Relaxed structures: R-3m MgAl2Se4(0001) on Cmcm CsCuO(110)

9 cells of MgAl2Se4(0001) on 4 of CsCuO(110), with [11-20] along [1-14]; the film is strained by +2.0% and −2.3% in the plane and +0.4% along its normal. The learned potential PET-MAD placed the film on the substrate, for up to three pairs of terminations. DFT then relaxed up to 6 Å on each side of the interface, with the rest of the substrate held and the rest of the film rigid, and the same atoms of each slab alone.

The interface (36 Al, 40 Cs, 40 Cu, 18 Mg, 40 O and 72 Se atoms), relaxed in r2SCAN+rVV10:
246
Lattice="9.8321 5.9262 0 -9.8321 5.9262 0 0 0 64" pbc="T T F"
Cs -3.685 3.441 7.03
Cs 1.231 3.441 7.03
Cs -3.685 9.367 7.03
Cs 1.231 9.367 7.03
O -6.156 5.013 8.03
O -1.24 5.013 8.03
O 3.676 5.013 8.03
O -1.24 10.939 8.03
Cu -0.011 0.279 8.63
Cu -7.38 6.211 8.629
Cu -4.927 6.205 8.63
Cu -2.464 6.211 8.629
Cu -0.01 6.205 8.63
Cu 2.452 6.211 8.629
Cu 4.906 6.205 8.63
Cu 7.368 6.211 8.629
O 1.218 1.478 9.243
O -3.698 7.404 9.243
O 1.218 7.404 9.243
O 6.134 7.404 9.243
Cs -1.233 3.069 10.31
Cs 3.683 3.069 10.31
Cs -1.233 8.995 10.31
Cs 3.683 8.995 10.31
Cs -8.603 6.312 12.166
Cs -3.687 6.312 12.166
Cs 1.229 6.312 12.166
Cs 6.145 6.312 12.166
O -1.229 2.047 13.142
O -6.145 7.973 13.142
O -1.229 7.973 13.142
O 3.687 7.973 13.142
Cu -4.916 3.206 13.823
Cu -2.458 3.206 13.823
Cu 0 3.206 13.823
Cu 2.458 3.206 13.823
Cu 4.916 3.206 13.823
Cu -2.458 9.132 13.823
Cu 0 9.132 13.823
Cu 2.458 9.132 13.823
O -3.687 4.365 14.505
O 1.229 4.365 14.505
O 6.145 4.365 14.505
O 1.229 10.291 14.505
Cs -6.145 6.025 15.481
Cs -1.229 6.025 15.481
Cs 3.687 6.025 15.481
Cs 8.603 6.025 15.481
Cs -3.687 3.268 17.344
Cs 1.229 3.268 17.344
Cs -3.687 9.195 17.344
Cs 1.229 9.195 17.344
O -6.145 4.929 18.32
O -1.229 4.929 18.32
O 3.687 4.929 18.32
O -1.229 10.855 18.32
Cu 0 0.162 19.002
Cu -7.374 6.088 19.002
Cu -4.916 6.088 19.002
Cu -2.458 6.088 19.002
Cu 0 6.088 19.002
Cu 2.458 6.088 19.002
Cu 4.916 6.088 19.002
Cu 7.374 6.088 19.002
O 1.229 1.321 19.683
O -3.687 7.247 19.683
O 1.229 7.247 19.683
O 6.145 7.247 19.683
Cs -1.229 2.981 20.659
Cs 3.687 2.981 20.659
Cs -1.229 8.908 20.659
Cs 3.687 8.908 20.659
Cs -8.603 6.151 22.522
Cs -3.687 6.151 22.522
Cs 1.229 6.151 22.522
Cs 6.145 6.151 22.522
O -1.229 1.885 23.498
O -6.145 7.811 23.498
O -1.229 7.811 23.498
O 3.687 7.811 23.498
Cu -4.916 3.044 24.18
Cu -2.458 3.044 24.18
Cu 0 3.044 24.18
Cu 2.458 3.044 24.18
Cu 4.916 3.044 24.18
Cu -2.458 8.97 24.18
Cu 0 8.97 24.18
Cu 2.458 8.97 24.18
O -3.687 4.203 24.861
O 1.229 4.203 24.861
O 6.145 4.203 24.861
O 1.229 10.129 24.861
Cs -6.145 5.864 25.837
Cs -1.229 5.864 25.837
Cs 3.687 5.864 25.837
Cs 8.603 5.864 25.837
Cs -3.66 3.22 27.736
Cs 1.233 3.26 27.715
Cs 1.231 9.136 27.73
Cs -3.666 9.177 27.724
O -6.128 4.815 28.747
O 3.695 4.896 28.744
O -1.203 4.853 28.774
O -1.235 10.758 28.776
Cu 0.011 0.096 29.345
Cu -7.363 6.012 29.328
Cu -4.902 6.018 29.339
Cu -2.447 6.039 29.359
Cu 7.382 6.037 29.391
Cu 0.015 6.05 29.395
Cu 2.465 6.07 29.382
Cu 4.931 6.068 29.375
O 1.248 1.288 29.896
O -3.688 7.223 29.92
O 1.233 7.241 29.995
O 6.168 7.236 29.983
Cs 3.676 2.877 30.915
Cs -1.138 2.881 31.027
Cs -1.253 8.818 31.072
Cs 3.694 8.84 31.067
Se 0.685 1.076 34.449
Se 0.684 5.007 34.448
Se 7.247 5.01 34.448
Se -2.601 3.044 34.488
Se 3.97 3.045 34.529
Se -5.872 5.021 34.466
Se -2.587 6.997 34.454
Se 3.961 6.987 34.471
Se 0.699 8.97 34.466
Al -0.368 3.042 35.529
Al -3.652 5.031 35.522
Al 2.89 5.026 35.533
Al -6.941 6.985 35.53
Al -0.368 6.986 35.512
Al 6.183 6.978 35.519
Al -3.622 8.969 35.535
Al 2.916 8.968 35.532
Al -0.368 10.951 35.514
Se -0.281 3.042 37.809
Se -3.559 5.022 37.802
Se 2.993 5.021 37.811
Se -6.839 6.99 37.809
Se -0.28 6.993 37.794
Se 6.274 6.989 37.8
Se -3.555 8.969 37.814
Se 2.997 8.969 37.81
Se -0.281 10.945 37.796
Mg 0.777 1.067 39.249
Mg -2.501 3.042 39.249
Mg 4.054 3.043 39.249
Mg -5.778 5.018 39.249
Mg 0.777 5.018 39.249
Mg 7.331 5.018 39.249
Mg -2.501 6.993 39.249
Mg 4.054 6.993 39.249
Mg 0.777 8.969 39.249
Se -1.446 1.066 40.686
Se -4.723 3.041 40.686
Se 1.832 3.041 40.686
Se -8.001 5.017 40.686
Se -1.446 5.017 40.686
Se 5.109 5.017 40.686
Se -4.723 6.992 40.686
Se 1.832 6.992 40.686
Se -1.446 8.967 40.686
Al -1.385 1.069 42.972
Al -4.663 3.045 42.972
Al 1.892 3.045 42.972
Al -7.94 5.02 42.972
Al -1.386 5.02 42.972
Al 5.169 5.02 42.972
Al -4.663 6.995 42.972
Al 1.892 6.995 42.972
Al -1.385 8.971 42.972
Se 0.824 1.07 44.029
Se -2.454 3.046 44.029
Se 4.101 3.046 44.029
Se -5.731 5.021 44.029
Se 0.824 5.021 44.029
Se 7.378 5.021 44.029
Se -2.454 6.997 44.029
Se 4.101 6.997 44.029
Se 0.824 8.972 44.029
Se -1.45 1.069 47.385
Se -4.727 3.044 47.385
Se 1.828 3.044 47.385
Se -8.005 5.02 47.385
Se -1.45 5.02 47.385
Se 5.105 5.02 47.385
Se -4.727 6.995 47.385
Se 1.828 6.995 47.385
Se -1.45 8.971 47.385
Al 0.76 1.069 48.441
Al -2.518 3.044 48.441
Al 4.037 3.044 48.441
Al -5.795 5.02 48.441
Al 0.76 5.02 48.441
Al 7.314 5.02 48.441
Al -2.518 6.995 48.441
Al 4.037 6.995 48.441
Al 0.76 8.971 48.441
Se 0.814 1.068 50.727
Se -2.463 3.043 50.727
Se 4.091 3.043 50.727
Se -5.741 5.019 50.727
Se 0.814 5.019 50.727
Se 7.369 5.019 50.727
Se -2.463 6.994 50.727
Se 4.091 6.994 50.727
Se 0.814 8.97 50.727
Mg -1.408 1.067 52.163
Mg -4.686 3.042 52.163
Mg 1.869 3.042 52.163
Mg -7.963 5.018 52.163
Mg -1.408 5.018 52.163
Mg 5.146 5.018 52.163
Mg -4.686 6.993 52.163
Mg 1.869 6.993 52.163
Mg -1.408 8.969 52.163
Se -0.35 3.04 53.6
Se -3.627 5.016 53.6
Se 2.928 5.016 53.6
Se -6.904 6.991 53.6
Se -0.35 6.991 53.6
Se 6.205 6.991 53.6
Se -3.627 8.967 53.6
Se 2.928 8.967 53.6
Se -0.35 10.942 53.6
Al -0.198 3.036 55.881
Al -3.475 5.011 55.881
Al 3.08 5.011 55.881
Al -6.753 6.987 55.881
Al -0.198 6.987 55.881
Al 6.357 6.987 55.881
Al -3.475 8.962 55.881
Al 3.079 8.962 55.881
Al -0.198 10.937 55.881
Se -1.266 1.062 56.942
Se -4.544 3.037 56.942
Se 2.011 3.037 56.942
Se -7.821 5.013 56.942
Se -1.266 5.013 56.942
Se 5.288 5.013 56.942
Se -4.544 6.988 56.942
Se 2.011 6.988 56.942
Se -1.266 8.963 56.942

The strained slab of R-3m MgAl2Se4(0001) alone (36 Al, 18 Mg and 72 Se atoms), relaxed in r2SCAN+rVV10:
126
Lattice="9.8321 5.9262 0 -9.8321 5.9262 0 0 0 35.84" pbc="T T F"
Se 0.686 1.065 6.688
Se -2.59 3.041 6.687
Se 3.964 3.04 6.689
Se -5.867 5.016 6.684
Se 0.687 5.017 6.686
Se 7.243 5.015 6.688
Se -2.588 6.99 6.687
Se 3.966 6.992 6.687
Se 0.688 8.968 6.685
Al -0.38 3.042 7.748
Al -3.659 5.017 7.749
Al 2.897 5.018 7.749
Al -6.935 6.991 7.749
Al -0.379 6.994 7.749
Al 6.174 6.991 7.748
Al -3.658 8.967 7.749
Al 2.898 8.969 7.747
Al -0.379 10.942 7.75
Se -0.241 3.053 10.028
Se -3.518 5.029 10.029
Se 3.037 5.029 10.029
Se -6.796 7.004 10.029
Se -0.241 7.004 10.03
Se 6.314 7.003 10.029
Se -3.519 8.979 10.03
Se 3.036 8.98 10.028
Se -0.241 10.955 10.03
Mg 0.817 1.08 11.463
Mg -2.46 3.055 11.463
Mg 4.095 3.055 11.463
Mg -5.737 5.03 11.463
Mg 0.817 5.03 11.463
Mg 7.372 5.03 11.463
Mg -2.46 7.006 11.463
Mg 4.095 7.006 11.463
Mg 0.817 8.981 11.463
Se -1.405 1.079 12.9
Se -4.682 3.054 12.9
Se 1.872 3.054 12.9
Se -7.96 5.029 12.9
Se -1.405 5.029 12.9
Se 5.15 5.029 12.9
Se -4.682 7.005 12.9
Se 1.872 7.005 12.9
Se -1.405 8.98 12.9
Al -1.345 1.082 15.187
Al -4.622 3.057 15.187
Al 1.933 3.057 15.187
Al -7.9 5.032 15.187
Al -1.345 5.032 15.187
Al 5.21 5.032 15.187
Al -4.622 7.008 15.187
Al 1.932 7.008 15.187
Al -1.345 8.983 15.187
Se 0.864 1.083 16.243
Se -2.413 3.058 16.243
Se 4.142 3.058 16.243
Se -5.69 5.034 16.243
Se 0.864 5.034 16.243
Se 7.419 5.034 16.243
Se -2.413 7.009 16.243
Se 4.142 7.009 16.243
Se 0.864 8.984 16.243
Se -1.409 1.081 19.599
Se -4.686 3.057 19.599
Se 1.868 3.057 19.599
Se -7.964 5.032 19.599
Se -1.409 5.032 19.599
Se 5.146 5.032 19.599
Se -4.686 7.008 19.599
Se 1.868 7.008 19.599
Se -1.409 8.983 19.599
Al 0.8 1.081 20.655
Al -2.477 3.057 20.655
Al 4.078 3.057 20.655
Al -5.754 5.032 20.655
Al 0.8 5.032 20.655
Al 7.355 5.032 20.655
Al -2.477 7.008 20.655
Al 4.078 7.008 20.655
Al 0.8 8.983 20.655
Se 0.855 1.08 22.941
Se -2.423 3.056 22.941
Se 4.132 3.056 22.941
Se -5.7 5.031 22.941
Se 0.855 5.031 22.941
Se 7.409 5.031 22.941
Se -2.423 7.007 22.941
Se 4.132 7.007 22.941
Se 0.855 8.982 22.941
Mg -1.368 1.08 24.377
Mg -4.645 3.055 24.377
Mg 1.91 3.055 24.377
Mg -7.922 5.03 24.377
Mg -1.368 5.03 24.377
Mg 5.187 5.03 24.377
Mg -4.645 7.006 24.377
Mg 1.91 7.006 24.377
Mg -1.368 8.981 24.377
Se -0.309 3.053 25.815
Se -3.586 5.028 25.815
Se 2.968 5.028 25.815
Se -6.864 7.004 25.815
Se -0.309 7.004 25.815
Se 6.246 7.004 25.815
Se -3.586 8.979 25.815
Se 2.969 8.979 25.815
Se -0.309 10.954 25.815
Al -0.157 3.048 28.096
Al -3.435 5.024 28.096
Al 3.12 5.024 28.096
Al -6.712 6.999 28.096
Al -0.157 6.999 28.096
Al 6.397 6.999 28.096
Al -3.435 8.975 28.096
Al 3.12 8.975 28.096
Al -0.157 10.95 28.096
Se -1.226 1.074 29.156
Se -4.503 3.05 29.156
Se 2.052 3.05 29.156
Se -7.78 5.025 29.156
Se -1.226 5.025 29.156
Se 5.329 5.025 29.156
Se -4.503 7 29.156
Se 2.052 7 29.156
Se -1.226 8.976 29.156
